Relaxed structures from a DFT study of these cases:
- an O vacancy with added N near the interface of amorphous HfO2 on amorphous In2O3
- an O vacancy near the interface of amorphous HfO2 on amorphous In2O3

They can include metastable forms and reference structures, such as a clean host or a free molecule. Learned potentials proposed many of the starting structures, and made any amorphous part.

A periodic cell (Hf40In52NO157, charge +4, net moment 1 μB), relaxed in r2SCAN:
250
Lattice="11 0 0 0 11 0 0 0 26.2338" pbc="T T T"
O 6.086 9.566 0.005
Hf 5.352 5.568 0.135
O 3.566 6.473 0.283
Hf 7.602 8.106 0.302
O 9.525 7.183 0.363
O 0.97 0.783 0.498
O 10.8 4.483 0.481
In 9.758 0.128 0.734
O 7.678 0.824 0.785
O 2.579 3.647 0.899
In 1.605 5.602 0.854
O 2.757 9.793 1.092
In 0.658 2.766 1.269
In 5.638 0.341 1.351
O 3.71 1.317 1.515
O 6.042 7.32 1.467
In 3.865 8.132 1.523
O 8.617 9.326 1.674
O 9.817 1.928 1.914
O 5.351 4.705 1.946
In 10.721 8.324 1.883
In 7.853 2.861 2.007
O 1.685 7.434 2.101
In 2.076 0.2 2.469
O 6.013 2.054 2.592
In 4.118 3.101 2.637
O 0.942 4.936 2.861
O 0.141 10.198 2.976
O 8.045 4.74 3.053
O 1.27 2.016 3.211
O 5.486 10.23 3.191
In 7.381 9.372 3.318
In 6.13 6.079 3.354
In 9.992 5.353 3.506
O 4.213 7.437 3.516
O 10.169 7.445 3.739
In 2.232 6.498 3.887
In 10.184 1.543 3.968
O 8.143 2.086 4.087
O 3.413 4.546 4.104
O 7.23 7.591 4.212
O 2.566 10.617 4.495
In 6.21 1.043 4.582
O 4.237 2.051 4.613
In 1.526 3.632 4.578
O 10.375 3.541 4.748
In 4.12 9.112 4.876
O 7.771 10.544 4.945
In 0.665 9.623 4.985
In 7.988 3.817 5.272
O 6.207 5.156 5.322
O 2.145 8.126 5.299
In 8.869 7.577 5.518
O 1.276 5.602 5.576
O 9.123 5.55 5.629
O 10.632 0.508 5.68
In 4.654 3.776 5.798
In 3.114 0.93 6.141
O 4.984 10.735 6.124
O 6.564 2.528 6.207
O 1.743 2.603 6.379
O 10.245 8.927 6.424
O 4.519 7.978 6.658
In 8.901 10.599 6.661
In 10.716 4.891 6.831
In 2.568 6.787 6.988
O 7.503 7.924 7.061
O 4.072 5.255 7.222
In 5.913 6.396 7.172
O 4.121 2.395 7.464
In 0.274 1.665 7.565
O 9.766 3.194 7.647
O 1.812 10.983 7.644
In 5.965 1.53 7.948
In 5.607 9.462 7.857
O 1.444 5.064 8.132
O 7.32 10.863 8.063
O 10.034 0.178 8.387
In 2.901 3.701 8.545
O 9.768 6.039 8.45
O 1.504 7.777 8.45
In 0.37 9.477 8.537
O 7.152 5.215 8.594
O 4.647 0.036 9.034
In 8.145 7.31 9.002
O 5.927 7.784 9.064
O 1.472 2.233 9.387
In 8.979 4.044 9.417
In 2.651 0.441 9.649
In 0.553 6.249 9.556
O 9.577 8.86 9.585
O 6.472 2.361 9.762
In 8.567 10.939 9.975
O 4.001 4.337 10.128
In 6.027 4.422 10.189
O 1.325 10.041 10.432
O 9.384 1.947 10.641
O 10.65 4.629 10.587
O 6.641 10.088 10.867
In 5.496 0.876 10.977
O 7.92 7.411 11.125
In 5.663 8.071 11.125
In 0.387 2.758 11.171
O 3.576 7.47 11.19
O 7.889 4.333 11.296
O 3.52 1.191 11.445
O 0.577 7.125 11.419
O 5.759 5.954 11.662
In 9.748 8.299 11.675
In 2.02 8.648 11.81
In 3.697 5.472 11.923
O 9.044 10.304 11.979
O 1.929 4.276 12.059
In 8.309 2.622 12.433
O 6.754 1.231 12.571
In 0.172 5.425 12.744
In 7.656 5.98 12.657
O 0.944 1.502 12.853
In 2.978 2.491 13.06
O 10.262 3.585 13.052
O 4.619 3.742 13.072
O 5.846 8.694 13.177
O 0.178 9.046 13.214
In 7.211 10.277 13.16
O 9.525 6.817 13.305
In 10.455 10.99 13.3
O 3.132 9.14 13.495
O 9.195 1.49 14.071
O 3.986 6.157 14.095
O 7.284 3.536 14.227
O 6.731 6.108 14.512
O 1.615 3.769 14.619
O 0.798 6.421 14.577
O 3.573 1.227 14.72
Hf 0.09 2.587 14.699
Hf 5.479 4.393 14.731
Hf 4.539 8.175 14.675
O 8.723 9.291 14.668
In 2.278 10.552 14.694
Hf 10.414 7.97 14.952
O 6.808 0.329 15.217
O 0.454 0.487 15.196
Hf 2.448 5.564 15.391
Hf 7.907 2.198 15.632
O 1.14 8.906 15.624
O 9.714 3.566 15.764
O 3.734 3.99 15.872
O 6.198 8.482 15.862
O 3.858 9.843 15.977
Hf 4.907 0.644 16.212
O 9.23 6.536 16.202
O 3.283 7.26 16.223
O 5.903 2.606 16.3
Hf 7.16 6.848 16.382
Hf 8.003 10.036 16.455
O 9.054 0.802 16.655
O 5.753 5.412 16.668
O 0.948 2.199 16.943
O 10.049 9.414 16.915
Hf 2.084 8.444 17.246
Hf 10.973 0.434 17.27
Hf 9.38 4.766 17.287
O 1.822 5.104 17.339
Hf 2.662 3.189 17.385
O 8.055 3.228 17.521
O 6.146 10.698 17.596
O 3.608 1.16 17.794
O 7.818 8.345 17.8
Hf 6.254 4.008 17.956
O 0.533 7.406 18.109
O 1.548 10.34 18.116
O 7.65 5.632 18.244
O 4.385 3.549 18.494
O 3.606 8.899 18.697
O 10.612 4.489 18.781
Hf 9.857 8.546 18.806
O 8.535 10.367 18.8
O 3.049 6.826 19.131
Hf 6.653 9.581 19.133
O 10.589 1.287 19.167
Hf 1.206 5.78 19.303
Hf 3.151 10.927 19.39
O 2.086 3.587 19.47
N 3.454 7.951 19.683
O 6.037 7.804 19.772
O 9.172 7.03 19.899
O 6.219 4.311 20.086
Hf 0.195 2.963 20.163
Hf 7.231 6.24 20.257
O 10.468 9.689 20.332
O 4.959 10.241 20.267
Hf 9.112 0.46 20.426
Hf 4.177 3.422 20.463
O 7.28 1.608 20.585
O 3.717 1.483 20.697
O 0.707 7.289 20.717
O 7.325 10.114 21.044
O 0.364 4.836 21.139
O 2.038 10.511 21.109
O 9.583 2.403 21.314
O 8.542 4.989 21.318
Hf 4.789 8.171 21.557
Hf 5.802 0.608 21.666
Hf 7.547 3.331 21.796
O 3.269 4.574 21.763
O 5.588 6.394 21.751
Hf 0.969 8.913 21.829
O 1.126 2.333 21.893
Hf 9.972 6.426 21.863
O 7.926 7.456 21.999
O 5.452 2.696 22.117
O 9.395 0.009 22.379
O 2.99 7.897 22.356
O 10.097 8.423 22.706
O 4.269 10.786 22.713
Hf 2.541 0.974 22.759
Hf 8.151 9.422 22.823
Hf 1.401 4.347 22.962
O 6.644 4.625 23.236
O 5.954 8.68 23.213
Hf 10.261 1.646 23.328
O 0.574 6.269 23.263
O 6.813 0.139 23.477
O 8.283 2.588 23.498
Hf 4.552 4.383 23.476
Hf 6.865 6.583 23.567
O 0.881 0.418 23.741
O 3.046 2.749 23.67
O 9.114 6.128 23.889
O 1.228 8.826 23.942
O 10.864 3.505 23.997
O 2.694 5.141 24.259
O 4.871 6.309 24.266
Hf 2.711 7.188 24.339
Hf 5.024 10.228 24.588
O 8.312 8.64 24.679
O 3.171 0.409 24.813
Hf 10.459 7.723 24.771
O 9.392 0.928 25.032
Hf 7.462 1.643 25.131
O 3.561 8.884 25.089
In 9.372 4.554 25.248
O 4.966 3.829 25.392
O 5.482 1.104 25.51
Hf 1.733 10.156 25.518
O 7.085 6.317 25.602
O 1.145 7.055 25.675
In 3.562 2.269 25.789
O 7.874 3.406 26.131
O 10.833 9.435 26.148

A periodic cell (Hf40In52NO157, charge +4, net moment 1 μB), relaxed in r2SCAN:
250
Lattice="11 0 0 0 11 0 0 0 26.2338" pbc="T T T"
O 6.071 9.553 0
Hf 5.354 5.569 0.128
O 3.58 6.474 0.285
O 9.526 7.179 0.329
Hf 7.598 8.105 0.284
O 0.974 0.783 0.508
O 10.804 4.502 0.479
In 9.759 0.139 0.723
O 7.677 0.83 0.783
In 1.612 5.62 0.824
O 2.584 3.657 0.886
O 2.77 9.798 1.074
In 5.641 0.341 1.349
In 0.665 2.78 1.268
O 3.714 1.323 1.513
O 6.068 7.308 1.468
In 3.872 8.136 1.51
O 8.622 9.322 1.659
O 9.824 1.936 1.908
O 5.363 4.701 1.936
In 10.716 8.328 1.874
In 7.855 2.861 2.007
O 1.677 7.437 2.086
In 2.079 0.199 2.461
O 6.017 2.054 2.596
In 4.125 3.103 2.639
O 0.956 4.936 2.853
O 0.145 10.196 2.975
O 8.053 4.74 3.056
O 1.278 2.018 3.207
O 5.498 10.228 3.187
In 7.393 9.364 3.311
In 6.144 6.073 3.35
In 10.005 5.35 3.504
O 4.214 7.439 3.501
O 10.154 7.444 3.725
In 2.237 6.496 3.874
In 10.193 1.54 3.963
O 8.152 2.081 4.084
O 3.424 4.544 4.104
O 7.216 7.595 4.23
O 2.574 10.613 4.491
In 6.219 1.036 4.58
O 4.245 2.047 4.616
In 1.534 3.631 4.579
O 10.382 3.538 4.744
In 4.129 9.105 4.874
O 7.781 10.536 4.942
In 0.673 9.62 4.984
In 8.001 3.812 5.271
O 6.217 5.15 5.322
O 2.152 8.12 5.294
In 8.868 7.574 5.521
O 9.133 5.548 5.631
O 1.283 5.6 5.573
O 10.639 0.507 5.68
In 4.665 3.771 5.799
In 3.122 0.924 6.141
O 4.992 10.727 6.125
O 6.576 2.521 6.207
O 1.75 2.599 6.38
O 10.251 8.919 6.419
O 4.527 7.971 6.66
In 8.91 10.593 6.66
In 10.727 4.896 6.837
In 2.574 6.782 6.987
O 7.51 7.921 7.075
O 4.081 5.248 7.223
In 5.922 6.39 7.175
O 4.129 2.389 7.466
In 0.282 1.66 7.569
O 9.778 3.193 7.647
O 1.82 10.976 7.65
In 5.975 1.523 7.947
In 5.618 9.451 7.86
O 1.452 5.067 8.14
O 7.332 10.854 8.071
O 10.047 0.163 8.389
In 2.909 3.699 8.545
O 9.779 6.044 8.455
O 1.517 7.771 8.459
O 7.158 5.214 8.6
In 0.382 9.468 8.552
O 4.658 0.027 9.034
In 8.153 7.307 9.019
O 5.931 7.773 9.078
O 1.483 2.229 9.391
In 8.99 4.053 9.414
In 0.563 6.25 9.575
O 9.596 8.842 9.61
In 2.658 0.434 9.652
O 6.47 2.359 9.762
In 8.585 10.919 9.98
O 4.003 4.335 10.136
In 6.031 4.42 10.195
O 1.346 10.028 10.451
O 9.399 1.932 10.641
O 10.654 4.635 10.588
O 6.646 10.065 10.883
In 5.507 0.862 10.968
O 7.924 7.392 11.147
In 5.676 8.041 11.144
In 0.392 2.774 11.171
O 3.587 7.453 11.234
O 7.896 4.332 11.288
O 0.598 7.119 11.449
O 3.531 1.166 11.451
O 5.76 5.926 11.7
In 9.758 8.271 11.715
In 2.039 8.645 11.843
In 3.692 5.447 11.944
O 9.06 10.279 11.979
O 1.927 4.259 12.076
In 8.313 2.619 12.415
O 6.765 1.224 12.556
In 7.676 5.956 12.687
In 0.199 5.429 12.806
O 0.946 1.52 12.856
O 10.255 3.595 13.049
In 2.975 2.449 13.067
O 4.587 3.723 13.1
In 7.211 10.262 13.149
O 5.842 8.673 13.199
O 9.546 6.802 13.333
O 0.217 9.059 13.265
In 10.459 10.998 13.286
O 3.15 9.111 13.554
O 9.185 1.491 14.049
O 7.266 3.547 14.21
O 3.959 6.14 14.154
O 6.704 6.117 14.526
O 0.817 6.433 14.648
O 8.72 9.274 14.643
O 3.543 1.167 14.737
Hf 0.085 2.597 14.696
O 1.575 3.827 14.655
Hf 4.556 8.122 14.688
In 2.238 10.499 14.741
Hf 5.461 4.375 14.751
Hf 10.475 8.009 15.021
O 6.786 0.303 15.175
O 0.427 0.485 15.184
Hf 2.453 5.572 15.494
Hf 7.88 2.178 15.597
O 9.672 3.555 15.741
O 1.188 8.885 15.722
O 3.711 3.959 15.904
O 6.195 8.473 15.883
O 3.808 9.791 16.103
Hf 4.901 0.631 16.225
O 9.236 6.518 16.235
O 5.885 2.579 16.277
Hf 7.169 6.836 16.396
O 3.358 7.213 16.369
Hf 7.992 10.013 16.413
O 9.009 0.788 16.617
O 5.767 5.375 16.672
O 0.9 2.223 16.893
O 10.036 9.395 16.866
Hf 10.928 0.466 17.255
Hf 9.347 4.731 17.276
Hf 2.336 8.617 17.344
Hf 2.681 3.046 17.405
O 8.036 3.191 17.516
O 1.913 5.079 17.492
O 6.176 10.706 17.566
O 3.613 1.124 17.778
O 7.833 8.346 17.796
Hf 6.261 3.982 17.981
O 0.657 7.485 18.136
O 1.512 10.474 18.074
O 7.639 5.62 18.25
O 4.413 3.467 18.499
O 10.619 4.469 18.748
O 4.267 6.353 18.778
Hf 9.884 8.567 18.776
O 8.582 10.377 18.779
O 10.531 1.326 19.143
Hf 6.69 9.624 19.118
N 3.336 5.88 19.245
O 3.22 8.879 19.197
Hf 1.042 5.853 19.272
O 2.111 3.234 19.476
Hf 3.063 10.854 19.458
O 6.015 7.865 19.726
O 9.215 7.023 19.854
O 6.201 4.337 20.096
Hf 0.214 2.94 20.179
O 5.019 10.295 20.224
Hf 7.207 6.269 20.255
O 10.483 9.697 20.315
Hf 9.102 0.48 20.43
Hf 4.14 3.361 20.461
O 7.27 1.629 20.573
O 0.693 7.289 20.73
O 3.784 1.429 20.79
O 7.362 10.143 21.031
O 0.37 4.83 21.11
O 1.944 10.623 21.184
O 9.577 2.401 21.329
O 8.541 5.005 21.276
Hf 4.766 8.321 21.458
Hf 5.778 0.644 21.654
O 5.553 6.507 21.683
Hf 7.542 3.356 21.785
O 3.249 4.544 21.755
Hf 0.953 8.945 21.796
Hf 9.954 6.441 21.859
O 1.097 2.341 21.952
O 7.933 7.471 21.958
O 5.46 2.714 22.138
O 2.973 7.945 22.219
O 9.421 0.019 22.382
O 10.091 8.437 22.696
O 4.26 10.72 22.691
Hf 2.54 0.976 22.793
Hf 8.158 9.453 22.807
Hf 1.386 4.354 22.963
O 5.928 8.703 23.137
O 6.617 4.694 23.162
O 0.572 6.282 23.244
Hf 10.262 1.676 23.335
O 6.807 0.151 23.478
O 8.264 2.625 23.502
Hf 4.542 4.394 23.459
Hf 6.815 6.647 23.527
O 3.049 2.762 23.687
O 0.879 0.464 23.813
O 9.108 6.149 23.87
O 1.236 8.854 23.898
O 10.842 3.541 24.007
O 2.685 5.162 24.243
O 4.841 6.336 24.226
Hf 2.71 7.214 24.258
O 8.275 8.639 24.649
Hf 5.027 10.235 24.576
Hf 10.464 7.728 24.748
O 3.193 0.405 24.809
O 9.378 0.946 25.031
O 3.558 8.88 25.049
Hf 7.456 1.664 25.127
In 9.355 4.596 25.259
O 4.982 3.841 25.368
O 5.483 1.109 25.513
Hf 1.728 10.163 25.505
O 7.06 6.335 25.56
O 1.171 7.085 25.635
In 3.574 2.279 25.789
O 7.87 3.426 26.137
O 10.828 9.439 26.128

A periodic cell (Hf40In52NO157, charge +4, net moment 1 μB), relaxed in r2SCAN:
250
Lattice="11 0 0 0 11 0 0 0 26.2338" pbc="T T T"
Hf 5.351 5.573 0.133
O 3.579 6.479 0.287
O 9.52 7.182 0.323
Hf 7.592 8.109 0.28
O 0.969 0.787 0.507
O 10.806 4.505 0.47
In 9.755 0.143 0.723
O 7.672 0.833 0.779
In 1.611 5.623 0.818
O 2.582 3.658 0.888
O 2.763 9.798 1.07
In 5.636 0.341 1.344
In 0.661 2.785 1.27
O 3.711 1.323 1.511
O 6.068 7.311 1.469
In 3.867 8.139 1.513
O 8.617 9.325 1.655
O 9.819 1.94 1.907
O 5.363 4.704 1.939
In 10.712 8.329 1.869
In 7.851 2.865 2.007
O 1.672 7.437 2.087
In 2.075 0.2 2.459
O 6.013 2.054 2.592
In 4.122 3.104 2.637
O 0.951 4.934 2.849
O 0.141 10.196 2.971
O 8.051 4.743 3.056
O 1.274 2.018 3.207
O 5.495 10.227 3.181
In 7.391 9.366 3.309
In 6.142 6.076 3.352
In 10.003 5.351 3.506
O 4.212 7.439 3.5
O 10.148 7.446 3.721
In 2.234 6.495 3.872
In 10.188 1.541 3.963
O 8.147 2.084 4.082
O 3.42 4.544 4.103
O 7.211 7.599 4.231
O 2.571 10.613 4.489
In 6.217 1.037 4.578
O 4.243 2.048 4.614
In 1.53 3.63 4.578
O 10.379 3.538 4.745
In 4.127 9.105 4.873
O 7.781 10.539 4.938
In 0.67 9.62 4.982
In 7.998 3.815 5.271
O 6.214 5.151 5.323
O 2.15 8.12 5.291
In 8.865 7.576 5.519
O 1.279 5.6 5.571
O 9.131 5.55 5.631
O 10.639 0.508 5.679
In 4.663 3.771 5.798
In 3.121 0.924 6.14
O 4.991 10.726 6.121
O 6.574 2.522 6.206
O 1.749 2.599 6.379
O 10.249 8.92 6.416
O 4.525 7.971 6.658
In 8.91 10.594 6.659
In 10.725 4.896 6.838
In 2.573 6.782 6.983
O 7.509 7.922 7.075
O 4.079 5.248 7.222
In 5.92 6.39 7.177
O 4.129 2.389 7.465
In 0.283 1.66 7.571
O 9.78 3.193 7.651
O 1.821 10.977 7.652
In 5.976 1.525 7.948
In 5.619 9.453 7.858
O 1.452 5.067 8.139
O 7.332 10.856 8.067
O 10.048 0.164 8.389
In 2.909 3.699 8.545
O 9.779 6.04 8.458
O 1.516 7.773 8.452
O 7.159 5.215 8.6
In 0.384 9.471 8.556
O 4.662 0.028 9.034
In 8.154 7.306 9.018
O 5.929 7.776 9.077
O 1.485 2.229 9.392
In 8.993 4.048 9.42
In 0.565 6.255 9.572
O 9.596 8.843 9.608
In 2.662 0.433 9.654
O 6.475 2.36 9.762
In 8.586 10.921 9.98
O 4.006 4.334 10.134
In 6.035 4.42 10.195
O 1.351 10.027 10.454
O 9.401 1.939 10.639
O 10.66 4.636 10.594
O 6.656 10.071 10.88
In 5.512 0.864 10.972
O 7.923 7.396 11.143
In 5.676 8.045 11.142
In 0.4 2.77 11.175
O 3.587 7.456 11.233
O 7.9 4.333 11.294
O 0.596 7.128 11.443
O 3.536 1.166 11.451
O 5.761 5.926 11.696
In 9.758 8.274 11.714
In 3.694 5.444 11.941
In 2.043 8.648 11.854
O 9.072 10.281 11.979
O 1.929 4.257 12.081
In 8.322 2.62 12.421
O 6.773 1.225 12.56
In 7.67 5.964 12.687
In 0.185 5.427 12.781
O 0.946 1.514 12.859
In 2.979 2.435 13.079
O 10.262 3.587 13.054
O 4.59 3.714 13.106
O 5.856 8.673 13.193
In 7.22 10.265 13.153
O 9.541 6.805 13.327
O 0.23 9.053 13.279
In 10.469 10.989 13.297
O 3.159 9.107 13.567
O 9.192 1.483 14.053
O 3.968 6.141 14.129
O 7.274 3.544 14.22
O 6.702 6.117 14.529
O 0.813 6.425 14.616
O 8.738 9.285 14.642
O 3.549 1.149 14.743
Hf 0.09 2.585 14.699
O 1.591 3.8 14.656
Hf 4.569 8.121 14.69
Hf 5.467 4.373 14.752
In 2.249 10.469 14.789
Hf 10.481 8.003 15.024
O 6.793 0.306 15.187
O 0.443 0.473 15.199
Hf 2.449 5.571 15.451
Hf 7.883 2.167 15.6
O 9.684 3.548 15.743
O 1.206 8.842 15.755
O 3.715 3.969 15.907
O 6.216 8.481 15.878
O 3.825 9.779 16.132
Hf 4.888 0.629 16.246
O 9.234 6.518 16.228
O 5.884 2.58 16.283
O 3.382 7.207 16.332
Hf 7.168 6.835 16.402
Hf 8.003 10.014 16.416
O 9.032 0.788 16.624
O 5.764 5.377 16.679
O 0.915 2.211 16.924
O 10.044 9.389 16.867
Hf 10.948 0.445 17.265
Hf 9.347 4.728 17.268
Hf 2.67 3.104 17.408
O 1.858 5.098 17.421
Hf 2.33 8.531 17.392
O 8.036 3.188 17.51
O 6.184 10.712 17.576
O 3.595 1.136 17.793
O 7.842 8.343 17.798
Hf 6.259 3.974 17.975
O 0.629 7.456 18.145
O 1.532 10.421 18.078
O 7.639 5.613 18.248
O 4.402 3.467 18.504
O 10.582 4.447 18.762
Hf 9.889 8.551 18.776
O 8.59 10.376 18.776
N 3.182 6.419 18.91
O 4.24 6.019 19.104
Hf 6.697 9.619 19.115
O 10.575 1.301 19.165
Hf 1.029 5.793 19.293
O 3.241 8.853 19.256
O 2.088 3.492 19.481
Hf 3.073 10.851 19.456
O 5.994 7.855 19.692
O 9.197 7.024 19.863
O 6.22 4.311 20.097
Hf 0.207 2.938 20.186
Hf 7.205 6.271 20.247
O 5.025 10.31 20.221
O 10.486 9.684 20.315
Hf 9.107 0.474 20.427
Hf 4.159 3.392 20.474
O 7.276 1.627 20.574
O 0.688 7.266 20.726
O 3.736 1.466 20.756
O 7.367 10.14 21.024
O 0.321 4.825 21.135
O 1.946 10.618 21.182
O 9.573 2.409 21.322
O 8.525 5.012 21.285
Hf 4.75 8.307 21.428
Hf 5.788 0.643 21.654
O 5.558 6.508 21.672
Hf 7.536 3.358 21.781
O 3.254 4.575 21.758
Hf 0.953 8.933 21.785
O 1.107 2.349 21.934
Hf 9.945 6.439 21.863
O 7.922 7.478 21.958
O 5.452 2.708 22.135
O 2.966 7.94 22.215
O 9.42 0.02 22.377
O 10.089 8.437 22.693
O 4.255 10.758 22.685
Hf 2.533 0.983 22.785
Hf 8.156 9.451 22.802
Hf 1.383 4.36 22.966
O 5.907 8.711 23.116
O 6.603 4.694 23.164
Hf 10.252 1.675 23.338
O 0.573 6.29 23.252
O 6.808 0.15 23.469
O 8.259 2.627 23.501
Hf 4.531 4.396 23.471
Hf 6.802 6.65 23.519
O 3.04 2.77 23.685
O 0.873 0.477 23.811
O 9.104 6.151 23.869
O 1.231 8.862 23.89
O 10.841 3.539 24.002
O 4.83 6.34 24.219
O 2.674 5.164 24.258
Hf 2.703 7.218 24.253
O 8.264 8.64 24.643
Hf 5.019 10.236 24.564
Hf 10.462 7.732 24.745
O 3.186 0.409 24.806
O 9.371 0.947 25.029
O 3.552 8.885 25.039
Hf 7.45 1.668 25.127
In 9.352 4.599 25.256
O 4.975 3.843 25.378
O 5.478 1.111 25.505
Hf 1.722 10.165 25.501
O 7.05 6.341 25.554
O 1.17 7.1 25.639
In 3.566 2.278 25.789
O 7.867 3.429 26.136
O 10.82 9.444 26.123
O 6.063 9.556 26.225

A periodic cell (Hf40In52NO157, charge +3, net moment 2 μB), relaxed in r2SCAN:
250
Lattice="11 0 0 0 11 0 0 0 26.2338" pbc="T T T"
Hf 5.521 5.455 0.282
O 9.501 7.127 0.301
Hf 7.697 8.08 0.251
O 5.799 9.438 0.252
O 10.945 4.506 0.37
O 3.82 6.413 0.467
O 0.995 0.796 0.573
In 9.781 0.201 0.684
In 1.736 5.646 0.653
O 7.682 0.855 0.752
O 2.674 3.655 0.961
O 2.748 9.678 1.116
In 5.675 0.328 1.398
In 0.71 2.856 1.386
In 4.239 8.252 1.372
O 3.735 1.269 1.577
O 6.412 7.13 1.569
O 8.628 9.346 1.652
O 9.842 1.976 1.926
In 10.714 8.326 1.904
In 7.87 2.873 2.056
O 5.538 4.585 2.058
O 1.525 7.268 2.059
In 2.083 0.148 2.47
O 6.057 2 2.647
In 4.159 3.058 2.685
O 0.945 4.758 2.844
O 0.167 10.169 3.048
O 8.143 4.711 3.141
O 5.563 10.181 3.235
O 1.303 1.957 3.282
In 7.46 9.283 3.331
In 6.288 6.023 3.433
O 4.272 7.465 3.377
In 10.091 5.354 3.58
O 10.016 7.457 3.716
In 2.34 6.453 3.77
In 10.227 1.495 3.977
O 8.191 2.037 4.113
O 3.467 4.534 4.121
O 7.117 7.631 4.416
O 2.632 10.589 4.515
In 6.279 0.984 4.617
In 1.564 3.608 4.611
O 4.293 2.032 4.652
O 10.397 3.49 4.846
In 4.206 9.073 4.822
In 0.741 9.602 5.028
O 7.859 10.487 4.952
O 2.214 8.071 5.222
In 8.098 3.752 5.34
O 6.29 5.101 5.391
O 1.274 5.607 5.51
In 8.875 7.575 5.577
O 10.681 0.491 5.717
O 9.166 5.553 5.668
In 4.723 3.743 5.825
O 5.049 10.711 6.142
In 3.169 0.898 6.155
O 6.636 2.475 6.241
O 1.805 2.596 6.421
O 10.307 8.897 6.455
O 4.557 7.954 6.636
In 8.952 10.574 6.684
In 10.758 4.875 6.842
In 2.588 6.765 6.928
O 7.536 7.936 7.14
O 4.095 5.235 7.213
In 5.94 6.383 7.188
O 4.173 2.371 7.489
In 0.305 1.647 7.567
O 1.852 10.954 7.649
O 9.78 3.178 7.656
In 5.648 9.427 7.857
In 6.008 1.494 7.974
O 1.475 5.053 8.113
O 7.37 10.835 8.098
O 10.083 0.151 8.413
O 1.543 7.746 8.425
In 2.927 3.681 8.536
O 9.797 6.032 8.47
O 7.173 5.207 8.617
In 0.403 9.441 8.555
O 4.682 0.004 9.045
In 8.165 7.283 9.056
O 5.918 7.753 9.093
O 1.498 2.212 9.39
In 9.005 4.047 9.421
In 2.679 0.416 9.647
In 0.596 6.233 9.562
O 9.61 8.83 9.623
O 6.482 2.349 9.788
In 8.603 10.91 9.989
O 4.015 4.339 10.127
In 6.043 4.413 10.209
O 1.372 10.003 10.439
O 9.4 1.928 10.639
O 10.684 4.611 10.576
O 6.644 10.059 10.905
In 5.509 0.855 10.987
In 0.401 2.741 11.17
O 3.586 7.44 11.239
O 7.918 7.386 11.171
In 5.673 8.036 11.155
O 7.913 4.34 11.296
O 3.531 1.171 11.447
O 0.597 7.101 11.435
O 5.765 5.917 11.716
In 9.758 8.266 11.716
In 3.698 5.437 11.948
In 2.034 8.628 11.851
O 1.935 4.246 12.048
O 9.054 10.28 11.987
In 8.317 2.617 12.409
O 6.763 1.229 12.579
In 7.662 5.947 12.727
In 0.2 5.411 12.777
O 0.943 1.486 12.86
O 10.265 3.579 13.038
In 2.97 2.457 13.067
O 4.59 3.722 13.113
O 5.846 8.666 13.208
O 0.203 9.037 13.236
In 7.205 10.261 13.16
O 9.54 6.793 13.333
In 10.436 10.971 13.331
O 3.152 9.11 13.546
O 9.178 1.493 14.047
O 7.279 3.592 14.198
O 3.959 6.135 14.152
O 1.598 3.8 14.602
O 6.683 6.143 14.565
O 0.799 6.418 14.619
O 8.746 9.302 14.646
O 3.572 1.156 14.702
Hf 0.091 2.593 14.695
Hf 4.555 8.118 14.696
In 2.239 10.523 14.707
Hf 5.452 4.39 14.768
Hf 10.443 7.976 15.011
O 6.778 0.3 15.194
O 0.429 0.497 15.2
Hf 2.426 5.557 15.483
Hf 7.864 2.19 15.575
O 9.681 3.553 15.735
O 1.158 8.895 15.65
O 3.697 3.966 15.93
O 6.179 8.495 15.898
O 3.784 9.789 16.082
Hf 4.88 0.631 16.227
O 5.868 2.588 16.227
O 9.201 6.524 16.212
O 3.335 7.211 16.351
Hf 8.014 10.036 16.429
Hf 7.13 6.856 16.456
O 9.001 0.823 16.621
O 5.731 5.378 16.701
O 0.922 2.236 16.905
O 10.054 9.448 16.894
Hf 10.91 0.5 17.284
Hf 9.331 4.742 17.259
Hf 2.26 8.595 17.263
O 1.817 5.08 17.408
Hf 2.661 3.12 17.45
O 8.005 3.204 17.48
O 6.15 10.723 17.613
O 3.526 1.077 17.733
O 7.895 8.383 17.758
Hf 6.233 3.969 17.979
O 0.625 7.47 18.046
O 1.446 10.444 18.103
O 7.644 5.612 18.25
O 4.47 3.221 18.507
O 10.566 4.497 18.757
Hf 9.928 8.598 18.815
O 8.561 10.404 18.789
O 3.161 8.89 19.116
Hf 6.694 9.591 19.108
O 10.506 1.383 19.154
Hf 1.054 5.852 19.244
O 4.061 5.572 19.286
O 5.912 7.767 19.305
Hf 3.029 10.927 19.423
O 2.089 3.455 19.485
N 3.183 6.348 19.641
O 9.035 7.178 19.891
O 6.195 4.328 20.095
Hf 0.174 2.999 20.196
Hf 7.139 6.321 20.23
O 10.448 9.816 20.323
O 4.916 10.159 20.257
Hf 9.042 0.527 20.446
Hf 4.171 3.422 20.477
O 7.219 1.657 20.593
O 0.496 7.4 20.576
O 3.79 1.454 20.682
Hf 4.277 8.118 20.698
O 7.297 10.149 21.036
O 0.314 4.897 21.11
O 1.911 10.69 21.16
O 9.535 2.458 21.327
O 8.484 5.055 21.26
O 5.471 6.728 21.483
Hf 5.726 0.617 21.654
Hf 0.843 9.026 21.748
Hf 7.464 3.405 21.782
O 3.214 4.54 21.838
Hf 9.887 6.492 21.845
O 1.093 2.402 21.934
O 7.832 7.492 22.014
O 2.808 8.068 22.045
O 5.39 2.704 22.142
O 9.338 0.081 22.401
O 10.014 8.471 22.657
Hf 2.462 1.004 22.84
O 4.219 10.871 22.774
Hf 8.073 9.482 22.882
Hf 1.348 4.401 22.964
O 6.431 4.766 23.054
O 0.695 6.425 23.111
Hf 10.204 1.736 23.329
Hf 6.478 6.765 23.397
O 6.776 0.268 23.478
O 8.192 2.748 23.524
Hf 4.432 4.35 23.538
O 6.102 8.81 23.521
O 0.801 0.552 23.826
O 2.984 2.761 23.769
O 1.153 8.982 23.842
O 10.77 3.623 23.934
O 9.258 6.221 23.902
O 4.559 6.389 23.939
Hf 2.604 7.251 24.028
O 2.534 5.162 24.395
Hf 4.995 10.229 24.577
Hf 10.455 7.824 24.717
O 8.515 8.924 24.793
O 3.115 0.401 24.885
O 3.497 8.86 24.952
O 9.343 1.095 25.05
Hf 7.405 1.759 25.134
In 9.385 4.661 25.283
O 4.992 3.833 25.427
O 6.894 6.493 25.391
O 5.47 1.08 25.56
O 1.226 7.225 25.584
Hf 1.744 10.087 25.574
In 3.543 2.233 25.855
O 7.814 3.563 26.189
O 10.841 9.453 26.224
